Relaxed structures: P42/mnm MgSb2O6(001) on Fd-3m Si(111)

3 cells of MgSb2O6(001) on 5 of Si(111), with [110] along [1-21]; the film is strained by +1.1% and −2.7% in the plane and +0.7% along its normal. The learned potential PET-MAD placed the film on the substrate, for up to three pairs of terminations. DFT then relaxed up to 6 Å on each side of the interface, with the rest of the substrate held and the rest of the film rigid, and the same atoms of each slab alone.

The interface (5 H, 12 Mg, 72 O, 24 Sb and 80 Si atoms), relaxed in r2SCAN+rVV10:
193
Lattice="0 6.6516 0 -9.6007 -3.3258 0 0 0 57.6" pbc="T T F"
H -9.589 -3.32 7.038
H -7.669 0.006 7.038
H -3.829 0.006 7.038
H -5.749 3.332 7.038
H -1.909 3.332 7.038
Si -9.592 -3.322 8.531
Si -7.672 0.004 8.531
Si -3.832 0.004 8.531
Si -5.752 3.33 8.531
Si -1.911 3.33 8.531
Si -7.673 -2.215 9.287
Si -9.593 1.111 9.287
Si -5.753 1.111 9.287
Si -1.913 1.111 9.287
Si -3.833 4.437 9.287
Si -7.671 -2.214 11.636
Si -9.591 1.112 11.636
Si -5.751 1.112 11.636
Si -1.911 1.112 11.636
Si -3.831 4.438 11.636
Si -9.591 -1.106 12.416
Si -5.751 -1.106 12.416
Si -7.671 2.22 12.416
Si -3.831 2.22 12.416
Si -1.911 5.546 12.416
Si -5.76 -1.109 14.763
Si -7.681 2.217 14.763
Si -3.84 2.217 14.763
Si 0 2.217 14.763
Si -1.92 5.543 14.763
Si -7.681 0 15.547
Si -3.84 0 15.547
Si 0 0 15.547
Si -5.76 3.326 15.547
Si -1.92 3.326 15.547
Si -7.681 0 17.898
Si -3.84 0 17.898
Si 0 0 17.898
Si -5.76 3.326 17.898
Si -1.92 3.326 17.898
Si -7.681 -2.217 18.682
Si -5.76 1.109 18.682
Si -1.92 1.109 18.682
Si -3.84 4.434 18.682
Si 0 4.434 18.682
Si -7.681 -2.217 21.034
Si -5.76 1.109 21.034
Si -1.92 1.109 21.034
Si -3.84 4.434 21.034
Si 0 4.434 21.034
Si -5.76 -1.109 21.818
Si -7.681 2.217 21.818
Si -3.84 2.217 21.818
Si 0 2.217 21.818
Si -1.92 5.543 21.818
Si -5.76 -1.109 24.169
Si -7.681 2.217 24.169
Si -3.84 2.217 24.169
Si 0 2.217 24.169
Si -1.92 5.543 24.169
Si -7.681 0 24.953
Si -3.84 0 24.953
Si 0 0 24.953
Si -5.76 3.326 24.953
Si -1.92 3.326 24.953
Si -7.705 -0.004 27.276
Si -3.831 0.007 27.303
Si -1.844 3.311 27.334
Si -5.76 3.353 27.313
Si -0.026 6.627 27.306
Si -5.791 1.107 28.002
Si -3.774 4.425 28.047
Si -7.729 -2.215 28.071
Si -9.533 1.121 28.202
Si -1.934 1.091 28.165
Si -5.792 0.919 30.311
Si -7.956 -2.336 30.395
Si -3.731 4.347 30.377
Si -2.024 1.145 30.551
Si -9.546 1.304 30.59
Si -5.837 -1.426 30.701
Si -4.088 2.194 31.217
Si -0.111 2.366 31.268
Si -2.396 5.818 31.791
Si -7.449 1.251 31.878
O -7.449 -0.046 32.949
O -4.35 2.385 32.861
O -0.252 2.428 32.949
O -7.001 2.478 32.912
O -3.605 -0.47 32.98
O -1.344 5.633 33.075
Sb -5.554 -0.845 33.195
Sb -8.996 3.158 33.229
Sb -2.313 2.998 33.284
Mg -5.64 2.526 34.531
Mg -8.757 -0.382 34.626
Mg -2.439 -0.502 34.724
O -5.497 0.497 34.679
O -2.311 1.562 34.702
O -8.927 1.661 34.689
O -5.63 4.625 34.748
O -8.728 -2.465 34.905
O -2.477 4.085 34.92
Sb -5.599 -0.646 36.311
O -3.661 -0.575 36.333
O -7.532 -0.489 36.289
O -6.842 2.634 36.28
O -4.354 2.645 36.287
Sb -2.403 2.723 36.35
Sb -8.791 2.777 36.316
O -0.45 2.805 36.316
O -1.15 6.143 36.337
O -8.745 -2.561 37.799
Sb -8.794 -0.565 37.824
Sb -2.394 -0.6 37.843
O -5.585 0.69 37.79
O -8.819 1.434 37.791
O -2.401 1.405 37.812
Sb -5.6 2.682 37.813
O -2.416 4.061 37.813
O -5.622 4.689 37.768
O -7.564 -0.575 39.385
Mg -5.596 -0.594 39.385
O -3.628 -0.613 39.385
Mg -8.796 2.732 39.385
O -6.828 2.713 39.385
Mg -2.396 2.732 39.385
O -0.428 2.713 39.385
O -4.364 2.751 39.385
O -1.164 6.077 39.385
Sb -8.796 -0.594 40.941
Sb -2.396 -0.594 40.941
Sb -5.596 2.731 40.941
O -8.78 -2.597 40.989
O -5.608 -1.917 40.989
O -5.58 0.729 40.989
O -8.808 1.409 40.989
O -2.407 1.409 40.989
O -2.38 4.054 40.989
O -7.544 -0.58 42.454
Sb -5.596 -0.595 42.488
O -3.649 -0.611 42.454
Sb -8.796 2.731 42.488
O -6.849 2.715 42.454
O -4.344 2.746 42.454
Sb -2.396 2.731 42.488
O -0.448 2.715 42.454
O -1.143 6.071 42.454
O -8.783 -2.658 44.044
O -5.609 -1.858 44.045
Mg -8.797 -0.595 44.044
Mg -2.396 -0.595 44.044
O -5.583 0.668 44.044
O -8.81 1.468 44.045
O -2.409 1.468 44.045
Mg -5.596 2.731 44.044
O -2.382 3.993 44.044
O -7.541 -0.586 45.614
Sb -5.596 -0.595 45.617
O -3.653 -0.604 45.615
Sb -8.796 2.731 45.617
O -6.853 2.722 45.615
O -4.34 2.739 45.614
Sb -2.396 2.731 45.617
O -0.453 2.722 45.615
O -1.14 6.065 45.614
O -8.793 -2.596 47.119
O -5.601 -1.921 47.119
Sb -8.796 -0.596 47.106
Sb -2.396 -0.596 47.106
O -5.592 0.73 47.119
O -8.801 1.404 47.119
O -2.401 1.405 47.119
Sb -5.596 2.73 47.106
O -2.392 4.056 47.119
O -7.53 -0.594 48.646
O -3.664 -0.596 48.646
O -6.864 2.73 48.646
O -4.33 2.732 48.646
O -0.464 2.73 48.646
O -1.13 6.058 48.646
Mg -5.597 -0.601 48.918
Mg -8.797 2.724 48.918
Mg -2.397 2.724 48.918
Sb -8.797 -0.592 50.142
Sb -2.397 -0.592 50.142
Sb -5.597 2.733 50.142
O -8.797 -2.405 50.568
O -5.596 0.921 50.568
O -8.797 1.224 50.558
O -2.397 1.224 50.558
O -2.396 4.247 50.568
O -5.597 4.55 50.558

The strained slab of P42/mnm MgSb2O6(001) alone (12 Mg, 72 O and 24 Sb atoms), relaxed in r2SCAN+rVV10:
108
Lattice="0 6.6516 0 -9.6007 -3.3258 0 0 0 30.72" pbc="T T F"
O -7.378 -0.59 6.515
O -3.801 -0.593 6.515
O -7.002 2.733 6.515
O -4.178 2.736 6.514
O -0.601 2.733 6.515
O -0.977 6.062 6.514
Sb -5.59 -0.591 6.979
Sb -8.79 2.735 6.979
Sb -2.389 2.735 6.979
Mg -8.79 -0.591 8.142
Mg -2.389 -0.591 8.142
Mg -5.59 2.735 8.141
O -8.786 -2.62 8.443
O -5.593 -1.888 8.444
O -5.586 0.706 8.443
O -8.793 1.438 8.444
O -2.392 1.438 8.444
O -2.386 4.031 8.443
O -7.536 -0.585 9.942
O -3.644 -0.597 9.941
O -6.844 2.728 9.941
O -4.335 2.741 9.941
O -0.443 2.728 9.941
O -1.135 6.067 9.942
Sb -5.59 -0.591 9.992
Sb -8.79 2.735 9.992
Sb -2.389 2.735 9.992
O -8.781 -2.587 11.449
O -5.6 -1.92 11.449
O -5.58 0.739 11.449
O -8.8 1.406 11.449
O -2.399 1.406 11.449
O -2.38 4.064 11.449
Sb -8.79 -0.591 11.456
Sb -2.39 -0.591 11.456
Sb -5.59 2.735 11.456
O -7.558 -0.571 13.025
Mg -5.59 -0.59 13.025
O -3.622 -0.609 13.025
Mg -8.79 2.735 13.025
O -6.822 2.717 13.025
Mg -2.39 2.735 13.025
O -0.422 2.717 13.025
O -4.358 2.754 13.025
O -1.158 6.08 13.025
O -8.774 -2.594 14.63
O -5.602 -1.914 14.629
Sb -8.79 -0.591 14.581
Sb -2.39 -0.591 14.581
O -5.574 0.732 14.63
O -8.802 1.412 14.629
O -2.401 1.412 14.629
Sb -5.59 2.735 14.581
O -2.374 4.058 14.63
O -7.538 -0.577 16.095
Sb -5.59 -0.592 16.128
O -3.643 -0.607 16.094
Sb -8.79 2.734 16.128
O -6.843 2.718 16.094
O -4.338 2.749 16.095
Sb -2.39 2.734 16.128
O -0.442 2.718 16.094
O -1.137 6.075 16.095
O -8.777 -2.655 17.685
O -5.603 -1.854 17.685
Mg -8.791 -0.591 17.684
Mg -2.39 -0.591 17.684
O -5.577 0.671 17.685
O -8.803 1.471 17.685
O -2.403 1.471 17.685
Mg -5.59 2.735 17.684
O -2.376 3.997 17.685
O -7.535 -0.583 19.254
Sb -5.59 -0.591 19.258
O -3.647 -0.6 19.255
Sb -8.79 2.735 19.258
O -6.847 2.725 19.255
O -4.334 2.743 19.254
Sb -2.39 2.735 19.258
O -0.446 2.725 19.255
O -1.134 6.069 19.254
Sb -8.79 -0.592 20.746
Sb -2.39 -0.593 20.746
Sb -5.59 2.733 20.746
O -8.787 -2.592 20.759
O -5.595 -1.918 20.759
O -5.586 0.734 20.759
O -8.795 1.408 20.759
O -2.395 1.408 20.759
O -2.386 4.059 20.759
O -7.524 -0.59 22.286
O -3.658 -0.592 22.287
O -6.858 2.734 22.287
O -4.324 2.736 22.286
O -0.458 2.734 22.287
O -1.123 6.061 22.286
Mg -5.591 -0.598 22.558
Mg -8.791 2.728 22.558
Mg -2.391 2.728 22.558
Sb -8.791 -0.589 23.782
Sb -2.39 -0.589 23.782
Sb -5.591 2.737 23.782
O -8.791 -2.401 24.209
O -5.59 0.925 24.209
O -8.791 1.227 24.198
O -2.39 1.227 24.198
O -2.39 4.251 24.209
O -5.591 4.553 24.198
